Relaxed crystal structures

Rb2NiP2 (Pmma), relaxed in r2SCAN:
{"group": "Pmma", "cell": {"a": 5.739, "b": 6.719, "c": 7.683}, "sites": [["Rb", "2f", 0.25, 0.5, 0.8381], ["Rb", "2e", 0.25, 0, 0.6243], ["Ni", "2a", 0, 0, 0], ["P", "4k", 0.25, 0.162, 0.1738]]}

Rb2NiP2 (I4/m), relaxed in r2SCAN:
{"group": "I4/m", "cell": {"a": 10.032, "c": 14.222}, "sites": [["Rb", "4e", 0, 0, 0.2119], ["Rb", "4d", 0, 0.5, 0.25], ["Rb", "8h", 0.2123, 0.435, 0], ["Ni", "8h", 0.0814, 0.1612, 0], ["P", "16i", 0.2612, 0.0864, 0.0765]]}
